Relaxed structures from a DFT study of an O vacancy in a stack of amorphous ZrO2 between TiN(001) electrodes

They can include metastable forms and reference structures, such as a clean host or a free molecule. Learned potentials proposed many of the starting structures, and made any amorphous part.

A periodic cell (N65O103Ti65Zr52), relaxed in r2SCAN:
285
Lattice="10.79 0 0 0 10.79 0 -0.0182 1.309 27.4217" pbc="T T T"
N 3.266 1.687 0.023
Ti 9.563 2.939 0.039
Ti 6.977 4.646 0.031
N 4.078 8.35 0.003
N 5.752 0.031 0.094
Ti 7.786 0.386 0.085
Ti 1.267 1.268 0.086
Ti 5.265 2.057 0.067
N 0.777 3.334 0.068
Ti 2.784 3.756 0.056
Ti 0.392 5.396 0.076
N 2.423 5.828 0.103
Ti 4.485 6.272 0.078
N 6.579 6.656 0.07
Ti 8.639 7.048 0.065
Ti 2.024 7.925 0.096
Ti 6.132 8.717 0.111
Ti 10.382 9.557 0.074
N 1.607 9.988 0.127
Ti 3.68 10.437 0.077
N 7.832 0.437 2.144
Ti 9.912 0.854 2.08
N 5.333 2.107 2.136
Ti 7.405 2.504 2.073
N 9.487 2.925 2.112
N 2.845 3.76 2.134
Ti 4.921 4.19 2.086
N 6.996 4.587 2.098
Ti 9.059 4.988 2.089
N 0.353 5.416 2.142
N 4.503 6.254 2.15
N 8.661 7.072 2.127
Ti 10.749 7.5 2.145
Ti 4.084 8.33 2.139
Ti 8.239 9.158 2.103
N 10.32 9.569 2.146
N 1.193 1.273 2.16
Ti 3.269 1.686 2.156
Ti 0.771 3.341 2.17
Ti 2.433 5.83 2.181
Ti 6.582 6.652 2.165
N 2.017 7.912 2.17
N 6.167 8.741 2.164
Ti 1.594 9.99 2.197
N 3.679 10.409 2.17
Ti 5.761 10.831 2.174
Ti 7.846 0.445 4.249
N 7.415 2.518 4.214
Ti 9.482 2.929 4.244
N 4.924 4.181 4.234
Ti 6.999 4.588 4.218
N 9.071 5.008 4.237
Ti 0.343 5.416 4.242
N 6.584 6.67 4.244
Ti 8.666 7.082 4.236
N 8.249 9.158 4.249
N 9.904 0.858 4.26
Ti 1.175 1.279 4.264
N 3.264 1.692 4.271
Ti 5.345 2.113 4.253
N 0.769 3.351 4.273
Ti 2.856 3.763 4.263
N 2.432 5.843 4.262
Ti 4.509 6.257 4.254
N 10.733 7.501 4.256
Ti 2.026 7.917 4.264
N 4.095 8.333 4.271
Ti 6.17 8.75 4.257
Ti 10.311 9.581 4.264
N 1.605 9.989 4.284
Ti 3.683 10.407 4.29
N 5.76 10.82 4.271
Ti 7.418 2.519 6.336
N 7 4.598 6.324
Ti 2.423 5.861 6.346
Ti 6.595 6.685 6.322
N 7.838 0.443 6.376
Ti 9.913 0.86 6.444
N 1.185 1.281 6.36
Ti 3.257 1.684 6.404
N 5.345 2.109 6.361
N 9.488 2.941 6.36
Ti 0.774 3.371 6.383
N 2.847 3.783 6.352
Ti 4.927 4.191 6.386
Ti 9.064 5.023 6.378
N 0.353 5.433 6.369
N 4.512 6.27 6.362
N 8.663 7.091 6.356
Ti 10.733 7.516 6.355
N 2.025 7.926 6.409
Ti 4.112 8.338 6.397
N 6.175 8.753 6.387
Ti 8.243 9.146 6.377
N 10.323 9.578 6.391
Ti 1.607 9.992 6.383
N 3.686 10.402 6.38
Ti 5.767 10.827 6.374
Ti 7.832 0.425 8.441
Ti 1.113 1.278 8.414
N 3.26 1.673 8.44
Ti 5.438 2.094 8.413
N 7.414 2.513 8.434
Ti 9.416 2.951 8.439
Ti 2.85 3.875 8.386
Ti 6.996 4.614 8.404
Ti 0.341 5.503 8.435
Ti 4.515 6.351 8.443
N 6.593 6.691 8.4
Ti 8.633 7.112 8.435
Ti 3.703 10.306 8.421
N 0.791 3.401 8.516
N 4.923 4.207 8.513
N 9.059 5.036 8.532
N 2.433 5.864 8.47
N 10.748 7.504 8.494
Ti 2.033 7.902 8.537
N 4.126 8.339 8.547
Ti 6.206 8.743 8.475
N 8.251 9.144 8.515
Ti 10.348 9.511 8.464
N 1.605 10.006 8.513
N 9.88 0.853 8.617
N 5.778 10.834 8.556
O 2.971 3.605 10.447
O 6.942 4.535 10.396
Zr 3.119 1.505 10.534
O 9.567 3.008 10.479
O 8.627 7.028 10.499
O 1.075 1.575 10.59
O 5.186 2.12 10.578
O 4.59 6.368 10.568
O 2.27 8.005 10.606
O 6.212 8.855 10.647
Zr 4.958 4.402 10.736
O 10.139 9.513 10.651
O 3.954 10.379 10.695
O 7.887 10.97 10.729
Zr 9.925 0.898 10.871
Zr 0.889 3.846 10.863
Zr 8.842 5.046 10.885
Zr 5.928 11.088 11.271
Zr 4.232 8.232 11.382
Zr 8.185 8.742 11.398
Zr 0.839 8.64 11.86
O 1.879 5.086 12.186
O 10.345 4.367 12.479
O 3.195 1.595 12.613
O 9.62 1.652 12.749
O 10.223 7.612 12.742
O 0.648 10.521 12.656
O 5.237 4.349 12.813
O 7.899 4.878 12.76
O 5.595 9.872 12.916
O 7.539 7.53 13.035
O 2.754 8.848 13.021
O 6.234 1.514 13.075
O 4.783 7.24 13.152
O 8.587 9.912 13.259
Zr 8.927 3.348 13.674
Zr 6.359 5.946 13.743
Zr 4.565 2.63 13.778
Zr 2.418 10.847 13.762
Zr 1.171 4.825 13.933
Zr 9.073 7.856 14.444
Zr 6.797 10.623 14.358
Zr 10.035 11.173 14.357
O 2.961 3.818 14.467
O 1.87 6.563 14.735
O 1.126 1.126 14.816
Zr 3.59 7.703 14.83
O 3.961 0.87 14.865
O 8.268 1.446 14.919
O 10.561 3.399 14.914
O 10.536 9.278 15.031
O 7.726 4.068 15.159
O 4.914 6.027 15.303
O 10.11 6.109 15.317
O 7.514 6.663 15.483
O 2.49 9.57 15.541
O 7.775 9.18 15.58
O 5.227 3.176 15.655
O 4.981 8.868 16.059
O 6.111 11.4 16.127
Zr 3.797 4.6 16.237
Zr 7.093 2.477 16.412
O 1.693 4.354 16.598
Zr 4.038 10.711 16.608
O 10.376 11.441 16.633
Zr 0.454 2.533 16.727
Zr 8.687 5.219 16.703
Zr 1.005 6.311 16.802
O 3.077 6.849 16.833
Zr 0.669 9.74 16.833
Zr 6.741 8.032 16.916
O 9.135 3.121 17.169
O 10.595 7.928 17.273
O 2.576 1.479 17.446
O 6.925 4.462 17.602
O 10.352 5.288 17.962
O 8.092 6.804 17.995
O 4.201 3.989 18.123
O 2.454 9.396 18.082
O 7.361 1.819 18.31
O 5.362 7.09 18.313
O 7.562 9.296 18.432
O 4.82 11.195 18.399
O 0.257 2.792 18.76
O 1.736 6.416 18.826
Zr 3.421 7.6 18.832
O 10.7 9.793 18.802
Zr 3.671 2.238 19.004
Zr 9.348 8.165 19.039
Zr 6.215 5.388 19.23
Zr 9.029 2.661 19.317
Zr 6.68 10.988 19.311
Zr 0.629 4.95 19.779
Zr 1.631 10.089 19.931
O 7.635 3.966 20.222
O 5.305 1.745 20.335
O 2.295 3.527 20.342
O 9.905 6.483 20.328
O 3.595 9.229 20.434
O 2.773 0.987 20.455
O 8.339 1.081 20.497
O 5.095 4.343 20.566
O 3.814 6.624 20.573
O 7.17 6.549 20.669
O 10.082 3.811 20.907
O 9.08 8.953 20.921
O 0.326 11.372 20.916
O 1.308 8.505 21.017
O 6.112 9.979 20.962
O 1.454 5.828 21.541
Zr 3.376 4.843 21.605
Zr 8.631 5.243 21.647
Zr 4.391 11.063 21.742
Zr 1.331 2.151 21.822
Zr 6.087 3.01 21.856
Zr 6.995 8.312 21.942
Zr 9.438 10.866 22.028
Zr 10.545 7.627 22.134
Zr 3.208 7.956 22.139
O 5.326 7.804 22.642
O 5.675 1.333 22.836
O 2.839 1.473 22.899
O 8.338 7.018 22.906
O 4.523 3.751 22.955
O 7.53 3.985 22.982
O 10.333 1.727 23.053
O 1.889 3.798 23.064
O 10.55 9.533 23.061
O 3.65 9.719 23.114
O 7.868 10.017 23.104
O 10.231 5.582 23.164
O 3.454 6.121 23.257
O 1.483 7.669 23.434
Zr 1.437 5.647 23.94
Zr 3.274 2.743 24.581
Zr 9.085 6.383 24.803
Zr 0.193 8.806 24.933
Zr 4.761 5.779 25.023
Zr 10.209 2.123 25.109
Zr 7.968 10.336 25.14
O 7.985 1.678 25.219
Zr 7.268 3.624 25.17
O 6.913 5.75 25.208
Zr 4.022 9.736 25.169
O 9.35 4.123 25.299
O 1.326 2.559 25.39
O 5.207 3.518 25.369
O 2.851 4.881 25.357
O 4.415 7.651 25.43
O 8.823 8.41 25.38
O 6.06 10.005 25.442
O 10.164 10.835 25.395
O 3.712 11.758 25.444
O 0.31 6.638 25.465
O 2.062 9.306 25.521
N 9.92 2.15 27.349
N 7.371 3.793 27.335
N 4.876 5.519 27.298
N 9.04 6.292 27.314
N 10.743 8.797 27.391
N 8.205 10.437 27.395

A periodic cell (N65O103Ti65Zr52, net moment 0.9 μB), relaxed in r2SCAN:
285
Lattice="10.79 0 0 0 10.79 0 -0.0182 1.309 27.4217" pbc="T T T"
N 3.295 1.691 0.023
Ti 9.575 2.95 0.029
Ti 2.818 3.766 0.041
Ti 6.989 4.634 0.026
Ti 4.512 6.256 0.05
Ti 3.708 10.437 0.049
N 5.775 0.032 0.088
Ti 7.801 0.395 0.079
Ti 1.299 1.276 0.078
Ti 5.29 2.071 0.062
N 0.8 3.345 0.052
Ti 0.413 5.402 0.063
N 2.445 5.83 0.089
N 6.6 6.654 0.064
Ti 8.655 7.059 0.063
Ti 2.058 7.931 0.103
Ti 6.152 8.715 0.104
Ti 10.401 9.568 0.083
N 1.632 9.995 0.127
N 7.852 0.436 2.136
Ti 9.936 0.857 2.073
N 5.356 2.103 2.134
Ti 7.428 2.503 2.077
N 9.508 2.925 2.105
N 2.867 3.757 2.126
Ti 4.941 4.184 2.102
N 7.016 4.582 2.093
Ti 9.081 4.986 2.077
N 0.375 5.415 2.132
N 4.525 6.248 2.137
N 8.68 7.07 2.12
Ti 10.771 7.497 2.135
Ti 4.107 8.328 2.14
Ti 8.258 9.156 2.1
N 10.342 9.568 2.148
N 1.216 1.273 2.158
Ti 3.29 1.683 2.154
Ti 0.792 3.343 2.16
Ti 2.456 5.827 2.172
Ti 6.6 6.646 2.158
N 2.04 7.91 2.166
N 6.188 8.737 2.156
Ti 1.622 9.991 2.193
N 3.702 10.405 2.16
Ti 5.778 10.827 2.169
Ti 7.866 0.436 4.247
N 7.436 2.508 4.215
Ti 9.504 2.92 4.239
N 4.944 4.171 4.236
Ti 7.021 4.578 4.214
N 9.091 4.997 4.233
Ti 0.363 5.408 4.236
N 6.604 6.659 4.241
Ti 8.686 7.07 4.229
Ti 6.192 8.74 4.25
N 8.27 9.148 4.245
N 9.925 0.85 4.256
Ti 1.197 1.271 4.268
N 3.285 1.683 4.272
Ti 5.364 2.102 4.255
N 0.788 3.342 4.268
Ti 2.874 3.754 4.262
N 2.452 5.834 4.258
Ti 4.529 6.247 4.254
N 10.753 7.491 4.25
Ti 2.046 7.907 4.254
N 4.116 8.323 4.267
Ti 10.332 9.571 4.262
N 1.626 9.98 4.281
Ti 3.704 10.398 4.29
N 5.78 10.809 4.268
Ti 7.439 2.503 6.339
N 7.018 4.579 6.33
Ti 2.441 5.845 6.346
Ti 6.615 6.666 6.322
N 7.858 0.426 6.378
Ti 9.931 0.843 6.435
N 1.205 1.265 6.365
Ti 3.275 1.668 6.408
N 5.365 2.092 6.369
N 9.507 2.924 6.368
Ti 0.79 3.355 6.379
N 2.866 3.766 6.358
Ti 4.947 4.173 6.379
Ti 9.083 5.002 6.377
N 0.371 5.415 6.369
N 4.531 6.252 6.364
N 8.683 7.072 6.355
Ti 10.753 7.497 6.352
N 2.045 7.908 6.407
Ti 4.13 8.322 6.388
N 6.196 8.735 6.383
Ti 8.265 9.128 6.37
N 10.342 9.561 6.389
Ti 1.626 9.974 6.381
N 3.707 10.387 6.382
Ti 5.791 10.811 6.373
Ti 1.131 1.266 8.416
Ti 5.449 2.068 8.425
N 7.433 2.489 8.436
Ti 2.861 3.847 8.395
Ti 7.018 4.589 8.42
Ti 0.354 5.473 8.442
Ti 4.534 6.325 8.449
N 6.612 6.666 8.394
Ti 8.652 7.078 8.444
Ti 3.72 10.29 8.425
Ti 7.862 0.405 8.456
N 3.275 1.647 8.463
Ti 9.445 2.925 8.464
N 0.805 3.381 8.514
N 4.937 4.181 8.518
N 9.077 5.005 8.54
N 2.448 5.842 8.465
N 10.766 7.48 8.485
N 4.144 8.317 8.544
Ti 6.232 8.725 8.48
N 8.272 9.116 8.496
Ti 10.365 9.489 8.463
N 1.623 9.984 8.503
N 5.802 10.813 8.541
N 9.909 0.828 8.63
Ti 2.048 7.877 8.553
O 2.98 3.584 10.448
O 6.943 4.514 10.408
O 9.585 2.969 10.495
O 4.599 6.329 10.533
O 8.635 6.962 10.481
Zr 3.14 1.483 10.583
O 1.09 1.576 10.586
O 5.197 2.088 10.584
O 2.262 7.981 10.587
O 6.245 8.821 10.61
O 10.152 9.468 10.62
O 3.973 10.366 10.649
O 7.927 10.954 10.693
Zr 4.957 4.371 10.786
Zr 0.892 3.816 10.928
Zr 9.975 0.824 10.95
Zr 8.838 5 10.951
Zr 5.971 11.044 11.289
Zr 4.256 8.233 11.355
Zr 8.214 8.687 11.413
Zr 0.829 8.595 11.874
O 1.886 4.937 12.288
O 10.3 4.31 12.532
O 0.66 10.509 12.565
O 3.16 1.532 12.669
O 10.123 7.62 12.691
O 9.558 1.58 12.789
O 5.229 4.237 12.823
O 7.849 4.789 12.82
O 5.504 9.764 12.826
O 7.496 7.463 12.998
O 2.731 8.824 12.982
O 6.204 1.386 13.067
O 4.744 7.154 13.052
O 8.501 9.846 13.207
Zr 8.834 3.262 13.733
Zr 6.328 5.932 13.751
Zr 2.385 10.777 13.799
Zr 4.591 2.533 13.851
Zr 1.094 4.736 14.043
Zr 9.778 11.058 14.393
O 2.957 3.662 14.489
Zr 8.989 7.816 14.455
Zr 6.432 10.511 14.506
O 1.787 6.56 14.644
Zr 3.559 7.625 14.715
O 4.2 11.38 14.822
O 1.024 0.871 14.926
O 10.503 3.256 14.913
O 8.035 1.372 14.956
O 10.505 9.227 14.969
O 4.84 5.934 15.194
O 7.825 3.934 15.336
O 10.063 6.065 15.324
O 7.463 6.61 15.464
O 7.765 9.198 15.533
O 2.477 9.45 15.506
O 5.116 8.866 15.582
O 5.256 3.07 15.704
Zr 3.723 4.567 16.185
O 1.571 4.443 16.357
O 10.051 11.407 16.548
Zr 7.113 2.386 16.633
O 6.106 11.24 16.55
Zr 0.317 2.431 16.725
O 3.097 6.846 16.738
Zr 0.654 9.914 16.714
Zr 4.009 10.414 16.704
Zr 8.66 5.24 16.766
Zr 0.98 6.415 16.758
Zr 6.63 8.209 17.005
O 10.572 8.019 17.231
O 1.849 1.041 17.479
O 9.218 3.037 17.468
O 6.916 4.357 17.665
O 3.842 3.84 18.035
O 10.364 5.4 17.978
O 8.046 6.829 17.996
O 2.438 9.298 18.002
O 5.379 6.883 18.15
O 4.24 11.553 18.34
O 7.58 9.327 18.456
O 7.443 1.634 18.579
O 0.829 3.081 18.648
Zr 3.568 7.627 18.727
O 10.673 9.872 18.736
O 1.801 6.493 18.777
Zr 2.901 2.327 18.864
Zr 9.314 8.262 18.96
Zr 6.124 10.917 19.01
Zr 6.351 5.44 19.26
Zr 9.114 2.516 19.627
Zr 1.628 10.133 19.719
Zr 0.704 5.111 19.755
O 7.826 4.085 20.191
O 5.091 1.736 20.381
O 9.948 6.601 20.365
O 3.523 9.315 20.361
O 2.388 1.054 20.535
O 10.518 1.132 20.53
O 2.323 3.679 20.49
O 3.929 6.701 20.531
O 5.259 4.376 20.585
O 7.232 6.644 20.682
O 6.051 10.026 20.82
O 9.087 9.108 20.887
O 10.249 3.863 20.957
O 1.197 8.75 21.032
O 8.005 1.643 21.211
Zr 3.528 4.919 21.611
O 1.578 6.047 21.556
Zr 6.256 2.854 21.709
Zr 8.66 5.323 21.669
Zr 1.159 2.343 21.842
Zr 4.245 11.232 21.759
Zr 6.936 8.441 21.877
Zr 3.131 8.031 22.028
Zr 9.308 10.959 21.963
Zr 10.516 7.783 22.111
O 5.291 7.918 22.608
O 5.54 1.416 22.9
O 2.788 1.606 22.877
O 8.37 7.143 22.896
O 7.56 4.072 22.967
O 10.417 1.691 23.097
O 1.847 3.899 23.077
O 4.6 3.945 23.051
O 10.253 5.71 23.141
O 10.419 9.642 23.114
O 3.571 9.755 23.094
O 7.758 10.083 23.081
O 3.453 6.257 23.253
O 1.419 7.807 23.422
Zr 1.467 5.75 23.891
Zr 3.307 2.766 24.537
Zr 9.051 6.402 24.819
Zr 4.766 5.75 24.89
Zr 0.236 8.898 24.958
Zr 10.244 2.147 25.139
Zr 7.273 3.624 25.092
Zr 4.059 9.725 25.101
Zr 7.98 10.348 25.105
O 8.009 1.69 25.192
O 6.948 5.759 25.197
O 9.355 4.158 25.276
O 2.884 4.923 25.331
O 1.364 2.57 25.394
O 5.238 3.537 25.403
O 0.288 6.706 25.426
O 4.457 7.626 25.427
O 8.845 8.429 25.363
O 6.081 10.008 25.444
O 10.185 10.857 25.428
O 3.739 11.754 25.42
O 2.093 9.34 25.525
N 7.395 3.792 27.31
N 4.901 5.515 27.309
N 9.055 6.302 27.294
N 9.941 2.163 27.352
N 10.767 8.81 27.38
N 4.087 9.654 27.408
N 8.221 10.445 27.385

A periodic cell (N65O103Ti65Zr52, net moment 0.1 μB), relaxed in HSE06:
285
Lattice="10.79 0 0 0 10.79 0 -0.0182 1.309 27.4217" pbc="T T T"
N 4.085 8.375 0.006
N 5.753 0.062 0.111
Ti 7.785 0.451 0.119
Ti 1.287 1.284 0.115
N 3.271 1.721 0.056
Ti 5.249 2.05 0.074
Ti 9.561 3.017 0.053
N 0.784 3.366 0.08
Ti 2.751 3.814 0.056
Ti 7.01 4.622 0.052
Ti 0.36 5.431 0.083
N 2.431 5.842 0.126
Ti 4.519 6.319 0.1
N 6.585 6.674 0.099
Ti 8.63 7.03 0.092
Ti 2.053 7.952 0.135
Ti 6.104 8.781 0.137
Ti 10.403 9.559 0.105
Ti 3.689 10.445 0.075
N 1.601 10.011 0.158
Ti 9.048 5.006 2.045
Ti 9.915 0.84 2.07
N 5.343 2.12 2.133
Ti 7.401 2.504 2.098
N 9.49 2.936 2.114
N 2.847 3.776 2.129
Ti 4.922 4.224 2.1
N 6.999 4.6 2.113
N 0.356 5.432 2.141
N 8.662 7.093 2.127
Ti 10.754 7.552 2.143
Ti 4.083 8.323 2.126
Ti 8.252 9.189 2.118
N 7.833 0.455 2.155
N 1.197 1.294 2.167
Ti 3.276 1.731 2.18
Ti 0.79 3.337 2.2
Ti 2.452 5.824 2.203
N 4.509 6.275 2.163
Ti 6.578 6.673 2.189
N 2.019 7.928 2.186
N 6.17 8.763 2.173
N 10.327 9.588 2.16
Ti 1.58 10.034 2.23
N 3.681 10.428 2.173
Ti 5.775 10.843 2.197
Ti 7.866 0.482 4.214
N 7.416 2.522 4.214
Ti 9.479 2.957 4.248
N 4.93 4.189 4.231
Ti 7.025 4.574 4.229
N 9.073 5.019 4.234
Ti 0.324 5.423 4.244
N 6.592 6.677 4.243
Ti 8.66 7.053 4.213
N 8.259 9.164 4.246
N 9.912 0.863 4.26
Ti 1.166 1.295 4.251
N 3.269 1.705 4.278
Ti 5.359 2.092 4.269
N 0.776 3.366 4.272
Ti 2.858 3.802 4.283
N 2.435 5.852 4.254
Ti 4.526 6.307 4.256
N 10.734 7.504 4.258
Ti 2.058 7.91 4.256
N 4.104 8.338 4.273
Ti 6.153 8.783 4.265
Ti 10.325 9.576 4.27
N 1.607 9.993 4.285
Ti 3.684 10.37 4.308
N 5.77 10.828 4.269
Ti 7.417 2.544 6.312
Ti 0.797 3.355 6.35
N 7.009 4.59 6.32
Ti 2.419 5.85 6.318
Ti 6.624 6.666 6.298
N 8.669 7.085 6.348
Ti 10.712 7.528 6.345
Ti 8.251 9.114 6.349
N 7.847 0.444 6.371
N 1.193 1.278 6.355
Ti 3.254 1.685 6.397
N 5.353 2.106 6.365
N 9.497 2.941 6.361
N 2.85 3.781 6.36
Ti 4.924 4.165 6.366
Ti 9.076 5.049 6.39
N 0.36 5.427 6.358
N 4.522 6.266 6.361
N 2.032 7.924 6.402
Ti 4.135 8.353 6.413
N 6.181 8.754 6.373
N 10.332 9.576 6.38
Ti 1.615 9.996 6.352
N 3.694 10.403 6.369
Ti 5.775 10.845 6.351
Ti 9.938 0.839 6.463
Ti 7.864 0.444 8.433
Ti 1.093 1.28 8.405
N 3.269 1.653 8.438
Ti 5.471 2.061 8.396
N 7.417 2.495 8.427
Ti 9.415 2.944 8.432
Ti 2.859 3.891 8.368
Ti 7.014 4.581 8.392
Ti 0.336 5.496 8.418
N 2.441 5.846 8.449
Ti 4.52 6.366 8.429
N 6.608 6.687 8.372
Ti 8.62 7.069 8.438
Ti 6.216 8.752 8.445
Ti 10.364 9.495 8.436
Ti 3.696 10.267 8.395
N 0.807 3.39 8.49
N 4.926 4.191 8.5
N 9.067 5.025 8.536
N 10.751 7.489 8.464
Ti 2.064 7.879 8.532
N 8.269 9.125 8.463
N 1.605 10.004 8.484
N 5.799 10.817 8.508
N 9.886 0.836 8.616
N 4.142 8.323 8.56
O 2.975 3.568 10.398
O 6.937 4.533 10.386
Zr 3.134 1.472 10.547
O 5.185 2.076 10.546
O 9.577 2.987 10.466
O 4.587 6.312 10.505
O 8.629 6.966 10.469
O 1.083 1.572 10.581
O 2.261 7.996 10.57
O 6.248 8.824 10.59
O 10.151 9.496 10.623
O 3.975 10.362 10.624
O 7.908 10.954 10.676
Zr 4.955 4.357 10.753
Zr 9.935 0.854 10.874
Zr 0.89 3.803 10.901
Zr 8.828 4.998 10.943
Zr 4.263 8.213 11.325
Zr 5.956 11.028 11.27
Zr 8.218 8.685 11.415
Zr 0.837 8.617 11.859
O 1.924 4.816 12.288
O 10.324 4.286 12.523
O 3.226 1.468 12.638
O 0.708 10.469 12.627
O 10.146 7.637 12.671
O 9.593 1.551 12.753
O 5.241 4.205 12.779
O 7.868 4.729 12.819
O 5.549 9.753 12.807
O 6.234 1.356 13.041
O 4.775 7.134 13.017
O 7.53 7.424 12.972
O 2.771 8.783 12.971
O 8.519 9.824 13.219
Zr 8.906 3.22 13.725
Zr 6.343 5.902 13.707
Zr 4.64 2.488 13.823
Zr 2.463 10.726 13.807
Zr 1.15 4.648 14.041
Zr 9.017 7.785 14.429
Zr 9.885 11.04 14.37
O 3.011 3.593 14.479
Zr 6.524 10.48 14.466
O 1.829 6.482 14.619
Zr 3.587 7.568 14.684
O 4.23 11.351 14.827
O 8.101 1.312 14.928
O 10.57 3.167 14.907
O 1.122 0.789 14.96
O 10.501 9.197 14.996
O 4.864 5.882 15.141
O 10.093 6.045 15.331
O 7.934 3.851 15.357
O 7.495 6.536 15.426
O 7.762 9.104 15.496
O 2.529 9.385 15.521
O 5.127 8.789 15.584
O 5.335 3.042 15.655
Zr 3.757 4.509 16.156
O 1.604 4.387 16.307
O 6.167 11.198 16.477
O 10.123 11.369 16.519
Zr 7.158 2.337 16.602
Zr 0.996 6.342 16.731
O 3.128 6.728 16.706
Zr 0.705 9.893 16.714
Zr 4.086 10.358 16.698
Zr 0.39 2.396 16.795
Zr 8.704 5.185 16.756
Zr 6.673 8.104 16.946
O 10.664 7.978 17.259
O 9.299 2.947 17.524
O 1.875 0.928 17.584
O 7.004 4.297 17.672
O 3.882 3.761 17.98
O 10.397 5.345 17.953
O 8.085 6.768 17.983
O 2.579 9.207 18.047
O 5.412 6.794 18.113
O 7.672 9.252 18.341
O 4.346 11.479 18.358
O 7.397 1.602 18.564
O 1.006 3.115 18.623
Zr 3.577 7.481 18.636
O 1.839 6.378 18.735
O 10.742 9.831 18.741
Zr 9.385 8.223 18.95
Zr 6.239 10.74 18.904
Zr 3.043 2.293 18.963
Zr 6.455 5.434 19.247
Zr 8.993 2.49 19.675
Zr 0.731 5.049 19.75
Zr 1.708 10.112 19.688
O 7.829 4.107 20.234
O 9.973 6.588 20.363
O 10.367 1.192 20.533
O 4.715 1.949 20.474
O 2.334 3.698 20.547
O 3.866 6.813 20.52
O 2.196 1.076 20.572
O 5.274 4.515 20.584
O 3.557 9.582 20.595
O 7.279 6.657 20.683
O 6.252 9.979 20.69
O 9.128 9.1 20.872
O 10.26 3.854 20.959
O 1.259 8.677 20.957
O 7.901 1.649 21.231
Zr 3.533 4.97 21.61
O 1.583 6.006 21.581
Zr 6.12 2.855 21.728
Zr 8.655 5.343 21.7
Zr 1.052 2.397 21.842
Zr 4.027 11.306 21.822
Zr 6.963 8.454 21.87
Zr 9.259 10.97 21.973
Zr 10.556 7.802 22.078
Zr 3.171 8.101 22.067
O 5.283 8.005 22.543
O 5.512 1.355 22.847
O 2.657 1.607 22.935
O 8.363 7.138 22.909
O 4.506 3.819 22.975
O 7.486 4.089 22.98
O 10.347 1.7 23.115
O 1.761 3.896 23.145
O 10.442 9.656 23.077
O 7.773 10.077 23.119
O 10.249 5.744 23.151
O 3.537 9.79 23.204
O 3.49 6.258 23.281
O 1.426 7.829 23.41
Zr 1.473 5.775 23.876
Zr 3.239 2.798 24.546
Zr 9.056 6.441 24.83
Zr 0.226 8.927 24.941
Zr 4.747 5.804 25.049
Zr 7.254 3.657 25.074
Zr 7.958 10.373 25.147
O 7.983 1.717 25.224
Zr 10.212 2.158 25.172
O 6.936 5.774 25.225
Zr 4.033 9.77 25.164
O 9.318 4.17 25.292
O 1.322 2.576 25.448
O 5.223 3.563 25.403
O 2.853 4.945 25.361
O 0.285 6.742 25.428
O 8.841 8.459 25.378
O 10.16 10.871 25.443
O 4.455 7.684 25.464
O 6.068 10.05 25.488
O 3.702 11.802 25.462
O 2.063 9.345 25.563
N 7.366 3.822 27.331
N 4.869 5.548 27.325
N 9.041 6.329 27.277
N 9.922 2.177 27.364
N 10.746 8.831 27.4
N 8.199 10.465 27.409
